Relaxed point defects in CuInMg2Se4 (I-42m)

Each is one defect in a periodic cell, named by the atoms that it adds and removes. Nearby atoms may have rearranged, and its site needn't be the most stable one. Unless it was free, the lattice is the bulk crystal's, which may come from another functional.

One interstitial Mg atom (Cu6In6Mg13Se24, charge +2), relaxed in r2SCAN+rVV10:
49
Lattice="2.9329 -8.7987 -5.8411 2.9329 8.7987 -5.8411 8.7987 -2.9329 5.8411" pbc="T T T"
Mg 5.881 -2.934 -8.758
Mg 8.802 -0.022 -8.775
Mg 5.882 2.925 -8.748
Se 7.371 -1.504 -7.279
Se 4.273 1.594 -7.268
Se 4.411 -4.315 -7.202
Cu 8.75 -2.888 -5.871
In 5.815 0.024 -5.888
Cu 2.968 -8.772 -5.816
In 5.918 -5.889 -5.786
Cu 2.966 -2.978 -5.789
In 11.74 -0.011 -5.84
Se 10.208 -1.577 -4.456
Se 7.344 1.58 -4.479
Se 4.346 -7.399 -4.399
Se 7.46 -4.315 -4.406
Se 13.313 -4.261 -4.37
Se 4.309 -1.502 -4.415
Se 4.295 4.344 -4.443
Mg 8.769 0.004 -3.169
Mg 5.816 -2.972 -3.008
Mg 5.826 2.942 -2.96
Mg 8.75 -5.866 -2.879
Mg 11.729 -2.894 -2.905
Mg 2.989 -0.036 -2.827
Se 10.422 -4.565 -1.461
Se 7.356 -1.468 -1.452
Se 10.223 1.451 -1.46
Se 7.186 4.55 -1.5
Se 10.313 -10.388 -1.403
Se 7.266 -7.296 -1.435
Se 4.493 -4.457 -1.442
Se 1.376 -1.393 -1.415
Se 4.523 1.4 -1.411
Cu 5.861 -5.897 -0.053
In 8.817 -3.232 0.005
In 2.941 -2.94 -0.018
Cu 5.918 -0.004 0.002
Mg 8.804 -0.013 0
Cu 11.676 0.019 0.014
In 8.779 3.236 -0.013
Se 10.349 -7.29 1.432
Se 4.485 -1.379 1.386
Se 7.207 -4.568 1.462
Se 10.264 -1.449 1.459
Se 7.361 1.437 1.451
Mg 8.873 -5.866 2.896
Mg 5.858 -2.899 2.874
Mg 8.823 0.003 3.17
